Relaxed structures from a DFT study of these cases:
- H2 adsorbed on amorphous HfO2 with 6.7 OH per nm², carrying the product of Ru(tmm)(CO)3 → Ru(tmm)(CO)2* + CO
- the reaction Ru(tmm)(CO)2* + H2 → Ru(tmm)(CO)2(H2) (which leaves the surface) on amorphous HfO2 with 6.7 OH per nm², carrying the product of Ru(tmm)(CO)3 → Ru(tmm)(CO)2* + CO
- the reaction Ru(tmm)(CO)2* + H2 → RuH(CO)2(tmm·H)* (and then RuC6H8O2 leaves to the gas) on amorphous HfO2 with 6.7 OH per nm², carrying the product of Ru(tmm)(CO)3 → Ru(tmm)(CO)2* + CO
- the reaction Ru(tmm)(CO)2* + H2 → Ru(tmm)(CO)(H2)* + CO on amorphous HfO2 with 6.7 OH per nm², carrying the product of Ru(tmm)(CO)3 → Ru(tmm)(CO)2* + CO

They can include metastable forms and reference structures, such as a clean host or a free molecule. Learned potentials proposed many of the starting structures, and made any amorphous part.

A slab (C6H20Hf28O65Ru), relaxed in r2SCAN+rVV10 with the first 49 atoms held:
120
Lattice="11.0452 0 0 -0.3012 10.8186 0 0 0 30" pbc="T T F"
H 3.936 6.808 6
O 4.146 7.474 6.655
H 0.503 1.544 7.021
H 2.618 3.776 7.006
O 1.034 0.885 7.479
O 1.971 3.436 7.627
H 6.892 8.544 7.691
O 1.544 9.102 7.87
O 9.528 8.735 8.066
Hf 3.057 7.979 8.209
H 4.377 10.627 8.22
O 2.018 6.307 8.3
O 4.565 9.685 8.312
O 6.901 8.256 8.61
Hf -0.088 9.996 8.558
O 10.165 4.413 8.75
Hf 2.333 1.742 8.914
O 4.261 1.958 8.916
Hf 1.026 4.792 8.981
H 6.879 6.044 8.958
O 9.872 0.572 9.287
O 6.962 5.309 9.578
O 7.57 2.533 9.751
Hf 8.725 8.243 9.782
O 1.72 0.124 9.932
Hf 5.617 9.168 10.042
O 1.548 3.061 10.13
Hf 8.717 4.309 10.109
O 3.958 7.954 10.117
Hf 5.618 2.347 10.356
O 9.403 6.454 10.39
O 10.53 9.066 10.431
O 5.564 0.263 10.567
Hf 8.797 1.012 10.78
O 7.66 9.826 10.836
O 0.983 5.385 10.872
O 5.046 4.194 10.951
O 6.887 7.56 10.973
O 9.74 2.813 11.216
Hf 6.206 5.764 11.69
O 1.466 8.172 11.661
Hf 0.732 10.249 11.7
Hf -0.152 6.857 11.828
Hf 0.517 3.438 11.92
O 7.726 4.499 11.956
O 4.279 2.08 12.061
O 6.846 1.814 12.203
Hf 3.387 7.977 12.179
O 5.192 9.052 12.168
O 9.957 0.168 12.26
O 0.98 1.477 12.335
O 4.17 6.114 12.326
O 2.8 10.181 12.549
Hf 5.153 0.302 12.641
O 10.292 5.037 12.588
Hf 4.019 4.008 12.761
O 9.4 8.096 12.805
Hf 7.374 8.681 12.758
O 2.085 3.863 13.159
O 6.748 6.868 13.469
O 6.694 10.448 13.502
Hf 7.468 3.125 13.606
O 5.768 4.252 13.597
O 0.454 9.904 13.725
O 0.399 6.863 13.904
Hf 10.786 1.066 13.982
O -0.076 3.154 14.221
O 3.019 8.113 14.242
O 8.854 1.733 14.28
O 4.433 0.146 14.538
Hf 10.238 5.145 14.572
Hf 10.167 8.594 14.747
O 8.282 4.714 14.809
Hf 2.249 10.085 14.764
H 5.737 4.96 14.867
O 7.906 8.73 14.894
O 6.529 1.857 15.043
O 3.192 5.199 14.993
O 1.567 1.226 15.065
Hf 7.904 0.141 15.153
Hf 1.859 3.326 15.163
O 3.895 2.869 15.303
Hf 7.474 6.66 15.391
Hf 1.934 6.797 15.369
O 9.617 10.511 15.354
O 9.5 6.831 15.614
O 0.749 5.044 15.817
O 5.83 5.393 15.788
O 0.983 8.619 15.851
Hf 4.917 1.338 16.094
O 3.124 10.679 16.706
O 6.59 0.035 16.78
Hf 4.188 4.675 16.789
O 2.968 6.474 17.147
O 2.362 3.592 17.242
O 6.921 7.286 17.251
H 6.312 10.095 17.383
H 9.274 9.852 17.531
H 2.584 10.661 17.501
O 5.081 2.838 17.586
H 6.188 6.754 17.62
H 1.691 4.14 17.664
H 3.158 6.921 17.977
H 10.156 7.578 18.019
H 5.599 2.862 18.392
O 4.934 5.536 18.449
C 8.896 9.889 18.546
H 8.851 0.041 18.885
C 9.835 7.71 19.047
H 5.44 5.167 19.174
Ru 7.625 8.144 19.213
C 9.479 9.008 19.509
C 6.023 9.051 19.579
H 10.2 6.983 19.763
O 5.082 9.654 19.875
C 7.186 6.587 20.151
O 6.964 5.64 20.777
C 8.82 9.027 20.788
H 8.444 9.971 21.163
H 9.142 8.324 21.547

A slab (C5H22Hf28O64Ru), relaxed in r2SCAN+rVV10 with the first 49 atoms held:
120
Lattice="11.0452 0 0 -0.3012 10.8186 0 0 0 30" pbc="T T F"
H 3.936 6.808 6
O 4.146 7.474 6.655
H 0.503 1.544 7.021
H 2.618 3.776 7.006
O 1.034 0.885 7.479
O 1.971 3.436 7.627
H 6.892 8.544 7.691
O 1.544 9.102 7.87
O 9.528 8.735 8.066
Hf 3.057 7.979 8.209
H 4.377 10.627 8.22
O 2.018 6.307 8.3
O 4.565 9.685 8.312
O 6.901 8.256 8.61
Hf -0.088 9.996 8.558
O 10.165 4.413 8.75
Hf 2.333 1.742 8.914
O 4.261 1.958 8.916
Hf 1.026 4.792 8.981
H 6.879 6.044 8.958
O 9.872 0.572 9.287
O 6.962 5.309 9.578
O 7.57 2.533 9.751
Hf 8.725 8.243 9.782
O 1.72 0.124 9.932
Hf 5.617 9.168 10.042
O 1.548 3.061 10.13
Hf 8.717 4.309 10.109
O 3.958 7.954 10.117
Hf 5.618 2.347 10.356
O 9.403 6.454 10.39
O 10.53 9.066 10.431
O 5.564 0.263 10.567
Hf 8.797 1.012 10.78
O 7.66 9.826 10.836
O 0.983 5.385 10.872
O 5.046 4.194 10.951
O 6.887 7.56 10.973
O 9.74 2.813 11.216
Hf 6.206 5.764 11.69
O 1.466 8.172 11.661
Hf 0.732 10.249 11.7
Hf -0.152 6.857 11.828
Hf 0.517 3.438 11.92
O 7.726 4.499 11.956
O 4.279 2.08 12.061
O 6.846 1.814 12.203
Hf 3.387 7.977 12.179
O 5.192 9.052 12.168
O 9.959 0.167 12.261
O 0.987 1.485 12.343
O 4.184 6.121 12.342
O 2.787 10.187 12.544
Hf 5.159 0.3 12.632
O 10.297 5.046 12.601
Hf 7.393 8.698 12.746
Hf 4.042 3.974 12.811
O 9.41 8.096 12.805
O 2.082 3.946 13.145
O 6.771 6.88 13.475
O 6.702 10.458 13.487
Hf 7.497 3.146 13.595
O 5.807 4.288 13.605
O 0.442 9.91 13.732
O 0.351 6.888 13.94
Hf 10.778 1.066 13.986
O -0.076 3.161 14.2
O 3.005 8.123 14.229
O 8.859 1.738 14.266
O 4.446 0.118 14.523
Hf 10.224 5.148 14.585
O 8.288 4.728 14.792
Hf 10.159 8.621 14.767
O 7.968 8.768 14.848
Hf 2.252 10.096 14.757
H 5.83 4.846 14.929
O 3.887 2.837 15.029
O 3.243 5.254 15.036
Hf 7.896 0.15 15.143
O 1.548 1.231 15.07
O 6.562 1.898 15.066
Hf 1.869 3.314 15.111
Hf 1.929 6.811 15.343
Hf 7.359 6.736 15.4
O 9.624 10.538 15.405
O 9.478 6.858 15.739
O 0.783 5.025 15.773
O 5.904 5.29 15.857
O 1.004 8.639 15.858
Hf 4.899 1.395 16.021
O 6.117 7.886 16.527
O 6.177 10.725 16.652
O 3.089 10.767 16.693
Hf 4.185 4.776 16.816
H 5.988 9.766 16.788
O 2.472 3.488 17.175
O 2.861 6.497 17.183
H 5.593 7.414 17.19
H 2.772 0.064 17.42
O 5.115 2.926 17.492
H 1.794 3.901 17.722
H 8.008 7.953 17.703
H 5.998 3.095 17.851
H 0.734 5.685 17.929
C 8.122 5.13 18.003
Ru 9.147 6.664 18.023
H 3.019 6.961 18.009
H 0.524 8.165 18.102
O 7.626 4.103 18.254
O 4.859 5.716 18.458
C -0.073 5.59 18.639
H 7.955 7.735 18.56
C 10.793 7.997 18.84
H 10.784 4.599 19.038
H 5.602 5.368 18.956
C 10.643 6.724 19.45
H 10.419 8.872 19.36
C 9.415 6.548 20.175
H 9.195 5.572 20.591
H 9.012 7.389 20.726

A slab (C5H22Hf28O64Ru), relaxed in r2SCAN+rVV10 with the first 49 atoms held:
120
Lattice="11.0452 0 0 -0.3012 10.8186 0 0 0 30" pbc="T T F"
H 3.936 6.808 6
O 4.146 7.474 6.655
H 0.503 1.544 7.021
H 2.618 3.776 7.006
O 1.034 0.885 7.479
O 1.971 3.436 7.627
H 6.892 8.544 7.691
O 1.544 9.102 7.87
O 9.528 8.735 8.066
Hf 3.057 7.979 8.209
H 4.377 10.627 8.22
O 2.018 6.307 8.3
O 4.565 9.685 8.312
O 6.901 8.256 8.61
Hf -0.088 9.996 8.558
O 10.165 4.413 8.75
Hf 2.333 1.742 8.914
O 4.261 1.958 8.916
Hf 1.026 4.792 8.981
H 6.879 6.044 8.958
O 9.872 0.572 9.287
O 6.962 5.309 9.578
O 7.57 2.533 9.751
Hf 8.725 8.243 9.782
O 1.72 0.124 9.932
Hf 5.617 9.168 10.042
O 1.548 3.061 10.13
Hf 8.717 4.309 10.109
O 3.958 7.954 10.117
Hf 5.618 2.347 10.356
O 9.403 6.454 10.39
O 10.53 9.066 10.431
O 5.564 0.263 10.567
Hf 8.797 1.012 10.78
O 7.66 9.826 10.836
O 0.983 5.385 10.872
O 5.046 4.194 10.951
O 6.887 7.56 10.973
O 9.74 2.813 11.216
Hf 6.206 5.764 11.69
O 1.466 8.172 11.661
Hf 0.732 10.249 11.7
Hf -0.152 6.857 11.828
Hf 0.517 3.438 11.92
O 7.726 4.499 11.956
O 4.279 2.08 12.061
O 6.846 1.814 12.203
Hf 3.387 7.977 12.179
O 5.192 9.052 12.168
O 9.952 0.16 12.266
O 0.973 1.475 12.337
O 4.172 6.113 12.325
O 2.792 10.181 12.548
Hf 5.16 0.303 12.636
O 10.308 5.039 12.602
Hf 7.387 8.694 12.746
Hf 4.023 4.01 12.765
O 9.406 8.082 12.797
O 2.09 3.853 13.159
O 6.736 6.884 13.47
O 6.693 10.45 13.5
Hf 7.479 3.133 13.614
O 5.766 4.241 13.615
O 0.444 9.897 13.728
O 0.353 6.884 13.936
Hf 10.786 1.064 13.993
O -0.075 3.156 14.231
O 3.018 8.108 14.226
O 8.86 1.729 14.258
O 4.432 0.155 14.529
Hf 10.22 5.134 14.587
O 8.268 4.732 14.742
Hf 10.172 8.599 14.753
O 7.976 8.753 14.835
Hf 2.251 10.089 14.757
H 5.786 4.88 14.917
O 3.225 5.183 14.993
Hf 7.919 0.138 15.146
O 1.575 1.215 15.058
O 6.57 1.867 15.098
Hf 1.868 3.316 15.165
O 3.902 2.844 15.335
Hf 7.37 6.734 15.402
Hf 1.953 6.785 15.354
O 9.638 10.52 15.399
O 9.464 6.83 15.743
O 0.792 5.057 15.768
O 5.862 5.321 15.841
O 1.003 8.618 15.855
Hf 4.945 1.304 16.1
O 6.311 7.859 16.706
O 3.112 10.673 16.707
O 6.236 10.667 16.686
Hf 4.187 4.648 16.803
H 6.118 9.7 16.862
O 2.999 6.473 17.128
O 2.35 3.584 17.247
H 5.767 7.375 17.342
H 7.626 5.624 17.432
H 2.506 10.733 17.451
O 5.081 2.796 17.614
O 10.127 3.123 17.574
C 9.785 4.231 17.602
H 1.658 4.112 17.662
Ru 9.237 5.998 17.851
H 0.448 7.691 17.889
H 3.149 6.902 17.974
H 9.286 8.854 18.059
H 5.6 2.82 18.419
H 7.79 5.44 18.378
O 4.845 5.492 18.523
C 0.069 6.939 18.574
C 8.966 8.063 18.732
H 0.794 6.245 18.984
H 5.473 5.122 19.144
H 8.009 8.207 19.216
C 9.949 7.242 19.344
C 9.427 6.079 20.015
H 10.128 5.359 20.42
H 8.491 6.167 20.553

A slab (C6H22Hf28O65Ru), relaxed in r2SCAN+rVV10 with the first 49 atoms held:
122
Lattice="11.0452 0 0 -0.3012 10.8186 0 0 0 30" pbc="T T F"
H 3.936 6.808 6
O 4.146 7.474 6.655
H 0.503 1.544 7.021
H 2.618 3.776 7.006
O 1.034 0.885 7.479
O 1.971 3.436 7.627
H 6.892 8.544 7.691
O 1.544 9.102 7.87
O 9.528 8.735 8.066
Hf 3.057 7.979 8.209
H 4.377 10.627 8.22
O 2.018 6.307 8.3
O 4.565 9.685 8.312
O 6.901 8.256 8.61
Hf -0.088 9.996 8.558
O 10.165 4.413 8.75
Hf 2.333 1.742 8.914
O 4.261 1.958 8.916
Hf 1.026 4.792 8.981
H 6.879 6.044 8.958
O 9.872 0.572 9.287
O 6.962 5.309 9.578
O 7.57 2.533 9.751
Hf 8.725 8.243 9.782
O 1.72 0.124 9.932
Hf 5.617 9.168 10.042
O 1.548 3.061 10.13
Hf 8.717 4.309 10.109
O 3.958 7.954 10.117
Hf 5.618 2.347 10.356
O 9.403 6.454 10.39
O 10.53 9.066 10.431
O 5.564 0.263 10.567
Hf 8.797 1.012 10.78
O 7.66 9.826 10.836
O 0.983 5.385 10.872
O 5.046 4.194 10.951
O 6.887 7.56 10.973
O 9.74 2.813 11.216
Hf 6.206 5.764 11.69
O 1.466 8.172 11.661
Hf 0.732 10.249 11.7
Hf -0.152 6.857 11.828
Hf 0.517 3.438 11.92
O 7.726 4.499 11.956
O 4.279 2.08 12.061
O 6.846 1.814 12.203
Hf 3.387 7.977 12.179
O 5.192 9.052 12.168
O 9.964 0.176 12.248
O 0.994 1.486 12.341
O 4.179 6.119 12.34
O 2.794 10.177 12.538
Hf 5.168 0.3 12.633
O 10.285 5.044 12.586
Hf 4.034 3.978 12.801
O 9.399 8.105 12.81
Hf 7.375 8.693 12.765
O 2.076 3.951 13.151
O 6.763 6.876 13.468
O 6.699 10.459 13.533
Hf 7.482 3.133 13.599
O 5.8 4.293 13.602
O 0.45 9.907 13.718
O 0.401 6.863 13.909
Hf 10.768 1.064 13.973
O -0.081 3.156 14.186
O 8.843 1.733 14.297
O 3.004 8.126 14.251
O 4.418 0.147 14.509
Hf 10.247 5.144 14.569
Hf 2.24 10.089 14.744
O 8.293 4.711 14.812
Hf 10.158 8.603 14.752
H 5.772 4.963 14.867
O 7.898 8.726 14.905
O 3.877 2.882 15.024
O 3.213 5.281 15.036
O 1.535 1.24 15.072
O 6.537 1.897 15.074
Hf 1.852 3.321 15.114
Hf 7.888 0.151 15.207
O 9.607 10.501 15.31
Hf 7.491 6.668 15.381
Hf 1.9 6.824 15.38
O 9.511 6.825 15.608
O 0.761 5.016 15.815
O 5.859 5.407 15.799
O 0.977 8.648 15.852
Hf 4.846 1.414 16.006
O 3.065 10.77 16.692
O 6.062 10.788 16.662
Hf 4.185 4.804 16.786
O 2.489 3.511 17.177
O 2.925 6.516 17.191
H 5.949 9.988 17.191
O 6.989 7.345 17.255
H 2.725 0.061 17.4
O 5.141 2.959 17.478
H 8.205 4.264 17.62
H 1.797 3.954 17.682
H 6.3 6.837 17.728
O 8.946 0.42 17.794
H 6.047 3.065 17.786
H 2.977 6.95 18.046
C 8.471 10.115 18.066
H 8.154 4.767 18.171
O 4.971 5.655 18.465
O -0.15 7.225 18.529
C 9.835 7.676 18.543
Ru 8.131 8.453 18.808
H 5.463 5.074 19.051
H 5.39 8.515 19.592
C 6.264 9.089 19.885
H 6.129 10.16 19.983
H 6.594 6.461 20.179
C 7.455 7.056 20.457
C 7.26 8.448 20.684
C 8.486 9.193 20.815
H 8.429 10.271 20.911
H 8.26 6.549 20.974
H 9.319 8.727 21.329

A slab (C6H22Hf28O65Ru), relaxed in r2SCAN+rVV10 with the first 49 atoms held:
122
Lattice="11.0452 0 0 -0.3012 10.8186 0 0 0 30" pbc="T T F"
H 3.936 6.808 6
O 4.146 7.474 6.655
H 0.503 1.544 7.021
H 2.618 3.776 7.006
O 1.034 0.885 7.479
O 1.971 3.436 7.627
H 6.892 8.544 7.691
O 1.544 9.102 7.87
O 9.528 8.735 8.066
Hf 3.057 7.979 8.209
H 4.377 10.627 8.22
O 2.018 6.307 8.3
O 4.565 9.685 8.312
O 6.901 8.256 8.61
Hf -0.088 9.996 8.558
O 10.165 4.413 8.75
Hf 2.333 1.742 8.914
O 4.261 1.958 8.916
Hf 1.026 4.792 8.981
H 6.879 6.044 8.958
O 9.872 0.572 9.287
O 6.962 5.309 9.578
O 7.57 2.533 9.751
Hf 8.725 8.243 9.782
O 1.72 0.124 9.932
Hf 5.617 9.168 10.042
O 1.548 3.061 10.13
Hf 8.717 4.309 10.109
O 3.958 7.954 10.117
Hf 5.618 2.347 10.356
O 9.403 6.454 10.39
O 10.53 9.066 10.431
O 5.564 0.263 10.567
Hf 8.797 1.012 10.78
O 7.66 9.826 10.836
O 0.983 5.385 10.872
O 5.046 4.194 10.951
O 6.887 7.56 10.973
O 9.74 2.813 11.216
Hf 6.206 5.764 11.69
O 1.466 8.172 11.661
Hf 0.732 10.249 11.7
Hf -0.152 6.857 11.828
Hf 0.517 3.438 11.92
O 7.726 4.499 11.956
O 4.279 2.08 12.061
O 6.846 1.814 12.203
Hf 3.387 7.977 12.179
O 5.192 9.052 12.168
O 9.958 0.168 12.259
O 0.981 1.477 12.335
O 4.171 6.115 12.325
O 2.8 10.181 12.55
Hf 5.153 0.301 12.64
O 10.293 5.037 12.588
Hf 4.019 4.008 12.759
O 9.4 8.097 12.805
Hf 7.374 8.68 12.759
O 2.085 3.864 13.158
O 6.748 6.868 13.472
O 6.694 10.448 13.501
Hf 7.468 3.125 13.606
O 5.767 4.252 13.597
O 0.454 9.904 13.724
O 0.398 6.863 13.905
Hf 10.787 1.066 13.981
O -0.074 3.155 14.223
O 3.02 8.113 14.242
O 8.855 1.735 14.276
O 4.435 0.149 14.538
Hf 10.237 5.145 14.572
Hf 10.166 8.595 14.747
O 8.28 4.714 14.804
Hf 2.249 10.09 14.764
H 5.736 4.96 14.864
O 7.908 8.731 14.893
O 3.19 5.197 14.994
O 1.568 1.225 15.065
O 6.535 1.861 15.052
Hf 7.907 0.14 15.15
Hf 1.86 3.33 15.164
O 3.896 2.867 15.305
Hf 7.472 6.659 15.397
Hf 1.933 6.8 15.37
O 9.617 10.515 15.351
O 9.499 6.83 15.615
O 0.748 5.046 15.818
O 5.829 5.391 15.787
O 0.983 8.62 15.85
Hf 4.92 1.339 16.096
O 3.125 10.68 16.708
O 6.591 0.02 16.772
Hf 4.189 4.675 16.789
O 2.969 6.474 17.146
O 2.362 3.593 17.243
O 6.909 7.303 17.252
H 6.279 10.053 17.338
H 9.552 9.507 17.462
H 2.574 10.675 17.496
O 5.084 2.839 17.588
H 8.147 4.323 17.626
H 6.184 6.766 17.632
H 1.691 4.142 17.665
H 3.158 6.917 17.977
H 10.119 7.158 18.038
H 8.294 4.883 18.099
H 5.599 2.86 18.396
O 4.936 5.54 18.446
C 9.193 9.635 18.475
H 8.987 10.659 18.767
C 9.824 7.368 19.061
H 5.428 5.172 19.182
Ru 7.695 8.112 19.206
C 9.653 8.722 19.472
C 6.245 9.243 19.576
H 10.089 6.628 19.807
O 5.413 9.98 19.895
C 7.064 6.671 20.215
C 9.007 8.88 20.748
O 6.754 5.793 20.902
H 8.766 9.882 21.084
H 9.232 8.17 21.535

A slab (C6H20Hf28O65Ru), relaxed in r2SCAN+rVV10 with the first 49 atoms held:
120
Lattice="11.0452 0 0 -0.3012 10.8186 0 0 0 30" pbc="T T F"
H 3.936 6.808 6
O 4.146 7.474 6.655
H 0.503 1.544 7.021
H 2.618 3.776 7.006
O 1.034 0.885 7.479
O 1.971 3.436 7.627
H 6.892 8.544 7.691
O 1.544 9.102 7.87
O 9.528 8.735 8.066
Hf 3.057 7.979 8.209
H 4.377 10.627 8.22
O 2.018 6.307 8.3
O 4.565 9.685 8.312
O 6.901 8.256 8.61
Hf -0.088 9.996 8.558
O 10.165 4.413 8.75
Hf 2.333 1.742 8.914
O 4.261 1.958 8.916
Hf 1.026 4.792 8.981
H 6.879 6.044 8.958
O 9.872 0.572 9.287
O 6.962 5.309 9.578
O 7.57 2.533 9.751
Hf 8.725 8.243 9.782
O 1.72 0.124 9.932
Hf 5.617 9.168 10.042
O 1.548 3.061 10.13
Hf 8.717 4.309 10.109
O 3.958 7.954 10.117
Hf 5.618 2.347 10.356
O 9.403 6.454 10.39
O 10.53 9.066 10.431
O 5.564 0.263 10.567
Hf 8.797 1.012 10.78
O 7.66 9.826 10.836
O 0.983 5.385 10.872
O 5.046 4.194 10.951
O 6.887 7.56 10.973
O 9.74 2.813 11.216
Hf 6.206 5.764 11.69
O 1.466 8.172 11.661
Hf 0.732 10.249 11.7
Hf -0.152 6.857 11.828
Hf 0.517 3.438 11.92
O 7.726 4.499 11.956
O 4.279 2.08 12.061
O 6.846 1.814 12.203
Hf 3.387 7.977 12.179
O 5.192 9.052 12.168
O 9.959 0.169 12.261
O 0.984 1.479 12.338
O 4.173 6.116 12.33
Hf 5.158 0.301 12.64
O 10.286 5.037 12.582
O 2.797 10.185 12.554
Hf 4.027 3.997 12.778
O 9.403 8.106 12.802
Hf 7.376 8.679 12.758
O 2.083 3.892 13.152
O 6.758 6.866 13.468
O 6.7 10.45 13.497
Hf 7.476 3.13 13.6
O 5.783 4.267 13.601
O 0.452 9.913 13.725
O 0.409 6.859 13.894
Hf 10.783 1.064 13.983
O -0.074 3.15 14.203
O 3.02 8.123 14.245
O 8.854 1.73 14.276
O 4.447 0.14 14.539
Hf 10.245 5.142 14.565
Hf 10.165 8.612 14.746
O 8.289 4.708 14.818
Hf 2.255 10.096 14.76
H 5.735 4.985 14.862
O 7.9 8.732 14.894
O 6.542 1.866 15.049
O 3.198 5.224 14.999
O 1.561 1.228 15.069
Hf 1.859 3.327 15.144
Hf 7.899 0.141 15.153
O 3.891 2.871 15.196
Hf 7.495 6.646 15.391
Hf 1.924 6.806 15.361
O 9.61 10.515 15.381
O 9.514 6.836 15.572
O 0.753 5.03 15.807
O 5.826 5.426 15.783
O 0.978 8.63 15.845
Hf 4.907 1.388 16.069
O 3.118 10.728 16.708
O 6.562 0.015 16.767
Hf 4.184 4.728 16.788
O 2.407 3.558 17.215
O 2.92 6.488 17.153
O 7.068 7.23 17.303
H 6.158 10.013 17.265
O 5.141 2.913 17.527
H 2.527 10.779 17.465
H 6.234 6.859 17.649
H 10.606 6.954 17.578
H 1.733 4.073 17.674
H 3.059 6.905 18.007
H 5.886 3.014 18.133
O 4.87 5.627 18.45
H 9.651 9.074 18.419
C 10.407 6.515 18.545
H 10.828 5.533 18.727
O 7.578 3.758 19.136
C 7.822 4.897 19.146
H 5.438 5.239 19.118
Ru 8.251 6.708 19.207
C 9.48 8.592 19.377
C 10.16 7.37 19.657
H 9.204 9.241 20.199
C 6.817 7.277 20.291
C 9.681 6.679 20.826
H 10.091 5.702 21.051
O 6.029 7.621 21.057
H 9.38 7.263 21.688

A slab (C6H20Hf28O65Ru), relaxed in r2SCAN+rVV10 with the first 49 atoms held:
120
Lattice="11.0452 0 0 -0.3012 10.8186 0 0 0 30" pbc="T T F"
H 3.936 6.808 6
O 4.146 7.474 6.655
H 0.503 1.544 7.021
H 2.618 3.776 7.006
O 1.034 0.885 7.479
O 1.971 3.436 7.627
H 6.892 8.544 7.691
O 1.544 9.102 7.87
O 9.528 8.735 8.066
Hf 3.057 7.979 8.209
H 4.377 10.627 8.22
O 2.018 6.307 8.3
O 4.565 9.685 8.312
O 6.901 8.256 8.61
Hf -0.088 9.996 8.558
O 10.165 4.413 8.75
Hf 2.333 1.742 8.914
O 4.261 1.958 8.916
Hf 1.026 4.792 8.981
H 6.879 6.044 8.958
O 9.872 0.572 9.287
O 6.962 5.309 9.578
O 7.57 2.533 9.751
Hf 8.725 8.243 9.782
O 1.72 0.124 9.932
Hf 5.617 9.168 10.042
O 1.548 3.061 10.13
Hf 8.717 4.309 10.109
O 3.958 7.954 10.117
Hf 5.618 2.347 10.356
O 9.403 6.454 10.39
O 10.53 9.066 10.431
O 5.564 0.263 10.567
Hf 8.797 1.012 10.78
O 7.66 9.826 10.836
O 0.983 5.385 10.872
O 5.046 4.194 10.951
O 6.887 7.56 10.973
O 9.74 2.813 11.216
Hf 6.206 5.764 11.69
O 1.466 8.172 11.661
Hf 0.732 10.249 11.7
Hf -0.152 6.857 11.828
Hf 0.517 3.438 11.92
O 7.726 4.499 11.956
O 4.279 2.08 12.061
O 6.846 1.814 12.203
Hf 3.387 7.977 12.179
O 5.192 9.052 12.168
O 9.965 0.177 12.247
O 0.996 1.487 12.343
O 4.179 6.12 12.342
O 2.792 10.177 12.539
Hf 5.171 0.3 12.632
O 10.284 5.045 12.587
Hf 4.035 3.975 12.804
O 9.399 8.105 12.811
Hf 7.374 8.692 12.765
O 2.074 3.962 13.15
O 6.764 6.875 13.468
O 6.7 10.459 13.534
Hf 7.481 3.135 13.598
O 5.802 4.298 13.603
O 0.449 9.906 13.718
O 0.402 6.862 13.91
Hf 10.766 1.064 13.973
O -0.08 3.156 14.183
O 8.842 1.734 14.299
O 3.004 8.126 14.252
O 4.418 0.142 14.507
Hf 10.248 5.143 14.57
Hf 2.239 10.088 14.742
O 8.294 4.712 14.816
Hf 10.158 8.604 14.752
H 5.773 4.967 14.869
O 7.896 8.725 14.908
O 3.873 2.877 14.991
O 3.217 5.285 15.043
O 1.532 1.241 15.074
O 6.531 1.899 15.069
Hf 1.853 3.321 15.108
Hf 7.886 0.154 15.21
O 9.606 10.501 15.308
Hf 7.496 6.668 15.382
Hf 1.899 6.825 15.38
O 9.516 6.826 15.611
O 0.765 5.013 15.816
O 5.86 5.41 15.802
O 0.976 8.647 15.853
Hf 4.837 1.42 15.995
O 3.061 10.775 16.69
O 6.048 10.796 16.656
Hf 4.186 4.818 16.791
O 2.509 3.498 17.169
O 2.917 6.521 17.197
H 5.94 10.009 17.204
O 7.021 7.318 17.271
H 2.715 0.074 17.392
O 5.153 2.972 17.462
H 6.076 3.077 17.712
H 1.816 3.919 17.69
H 6.322 6.823 17.742
O 8.925 0.451 17.761
H 2.965 6.959 18.05
C 8.452 10.147 18.043
O 4.973 5.667 18.471
O -0.159 7.295 18.585
C 9.822 7.736 18.585
Ru 8.106 8.5 18.808
H 5.455 5.08 19.06
H 5.345 8.547 19.524
C 6.204 9.14 19.821
H 6.053 10.212 19.887
H 6.563 6.525 20.192
C 7.406 7.14 20.481
C 7.188 8.534 20.662
C 8.401 9.299 20.802
H 8.327 10.379 20.868
H 8.208 6.659 21.025
H 9.227 8.859 21.348
